Relaxed structures: P63/mmc Mg(0001) on Fd-3m Ge(110)

8 cells of Mg(0001) on 3 of Ge(110), with [1-100] along [001]; the film is strained by +4.0% and −4.5% in the plane and +0.0% along its normal. The learned potential PET-MAD placed the film on the substrate, for up to three pairs of terminations. DFT then relaxed up to 6 Å on each side of the interface, with the rest of the substrate held and the rest of the film rigid, and the same atoms of each slab alone.

The interface (Ge66H6Mg40), relaxed in r2SCAN+rVV10:
112
Lattice="0 5.658 0 -12.0024 0 0 0 0 48" pbc="T T F"
H -11.991 1.942 7.092
H -7.991 1.942 7.092
H -3.99 1.942 7.092
H -10.001 5.136 7.089
H -6 5.136 7.089
H -1.999 5.136 7.089
Ge -11.999 2.852 8.334
Ge -7.998 2.852 8.334
Ge -3.997 2.852 8.334
Ge -9.998 4.229 8.334
Ge -5.997 4.229 8.334
Ge -1.997 4.229 8.334
Ge -9.998 0.001 10.306
Ge -5.998 0.001 10.306
Ge -1.997 0.001 10.306
Ge -11.998 1.418 10.305
Ge -7.998 1.418 10.305
Ge -3.997 1.418 10.305
Ge -12.001 2.829 12.308
Ge -8 2.829 12.308
Ge -3.999 2.829 12.308
Ge -9.999 4.246 12.308
Ge -5.999 4.246 12.308
Ge -1.998 4.246 12.308
Ge -10.002 0 14.309
Ge -6.001 0 14.309
Ge -2 0 14.309
Ge -8.002 1.415 14.309
Ge -4.001 1.415 14.309
Ge 0 1.415 14.309
Ge -8.002 2.829 16.309
Ge -4.001 2.829 16.309
Ge 0 2.829 16.309
Ge -10.002 4.244 16.309
Ge -6.001 4.244 16.309
Ge -2 4.244 16.309
Ge -10.002 0 18.309
Ge -6.001 0 18.309
Ge -2 0 18.309
Ge -8.002 1.415 18.309
Ge -4.001 1.415 18.309
Ge 0 1.415 18.309
Ge -8.002 2.829 20.31
Ge -4.001 2.829 20.31
Ge 0 2.829 20.31
Ge -10.002 4.244 20.31
Ge -6.001 4.244 20.31
Ge -2 4.244 20.31
Ge -10.002 0 22.31
Ge -6.001 0 22.31
Ge -2 0 22.31
Ge -8.002 1.415 22.31
Ge -4.001 1.415 22.31
Ge 0 1.415 22.31
Ge -8.013 2.84 24.309
Ge -3.99 2.84 24.309
Ge 0 2.838 24.306
Ge -6.001 4.245 24.302
Ge -9.997 4.252 24.315
Ge -2.006 4.251 24.315
Ge -6.001 0.099 26.224
Ge 0 1.349 26.247
Ge -8.019 1.469 26.335
Ge -3.984 1.47 26.335
Ge -9.983 5.635 26.342
Ge -2.021 5.636 26.341
Ge -0.002 2.592 28.328
Ge -6.002 4.544 28.309
Ge -7.897 2.846 28.408
Ge -4.104 2.848 28.409
Ge -10.07 4.264 28.416
Ge -1.932 4.268 28.414
Mg -7.48 0.602 30.337
Mg -4.512 0.602 30.337
Mg -10.495 0.633 30.395
Mg -1.498 0.633 30.393
Mg -5.996 3.319 30.682
Mg -8.998 3.408 30.814
Mg -2.995 3.406 30.813
Mg -11.997 3.552 30.767
Mg -11.997 1.539 33.085
Mg -9.001 1.5 33.087
Mg -5.996 1.527 33.053
Mg -2.991 1.5 33.087
Mg -7.489 4.406 33.137
Mg -4.503 4.406 33.137
Mg -10.499 4.405 33.207
Mg -1.493 4.405 33.206
Mg -10.497 0.48 35.673
Mg -7.497 0.48 35.673
Mg -4.496 0.48 35.673
Mg -1.495 0.48 35.673
Mg -11.997 3.309 35.673
Mg -8.997 3.309 35.673
Mg -5.996 3.309 35.673
Mg -2.996 3.309 35.673
Mg -11.996 1.527 38.267
Mg -8.996 1.527 38.267
Mg -5.995 1.527 38.267
Mg -2.994 1.527 38.267
Mg -10.496 4.356 38.267
Mg -7.495 4.356 38.267
Mg -4.495 4.356 38.267
Mg -1.494 4.356 38.267
Mg -10.495 0.478 40.881
Mg -7.494 0.478 40.881
Mg -4.494 0.478 40.881
Mg -1.493 0.478 40.881
Mg -11.995 3.308 40.881
Mg -8.995 3.308 40.881
Mg -5.994 3.308 40.881
Mg -2.994 3.308 40.881

The strained slab of P63/mmc Mg(0001) alone (Mg40), relaxed in r2SCAN+rVV10:
40
Lattice="0 5.658 0 -12.0024 0 0 0 0 24" pbc="T T F"
Mg -10.491 0.547 6.799
Mg -7.49 0.549 6.794
Mg -4.489 0.548 6.796
Mg -1.489 0.552 6.793
Mg -11.989 3.38 6.795
Mg -8.99 3.376 6.794
Mg -5.989 3.379 6.794
Mg -2.988 3.377 6.796
Mg -11.991 1.611 9.409
Mg -8.992 1.609 9.41
Mg -5.991 1.611 9.408
Mg -2.989 1.609 9.411
Mg -10.49 4.437 9.411
Mg -7.49 4.436 9.407
Mg -4.491 4.437 9.409
Mg -1.49 4.439 9.408
Mg -10.494 0.552 11.999
Mg -7.494 0.552 11.999
Mg -4.493 0.552 11.999
Mg -1.493 0.552 11.999
Mg -11.995 3.381 11.999
Mg -8.994 3.381 11.999
Mg -5.994 3.381 11.999
Mg -2.993 3.381 11.999
Mg -11.994 1.598 14.593
Mg -8.993 1.598 14.593
Mg -5.992 1.598 14.593
Mg -2.992 1.598 14.593
Mg -10.493 4.427 14.593
Mg -7.493 4.427 14.593
Mg -4.492 4.427 14.593
Mg -1.492 4.427 14.593
Mg -10.492 0.55 17.206
Mg -7.492 0.55 17.206
Mg -4.491 0.55 17.206
Mg -1.491 0.55 17.206
Mg -11.993 3.379 17.206
Mg -8.992 3.379 17.206
Mg -5.992 3.379 17.206
Mg -2.991 3.379 17.206
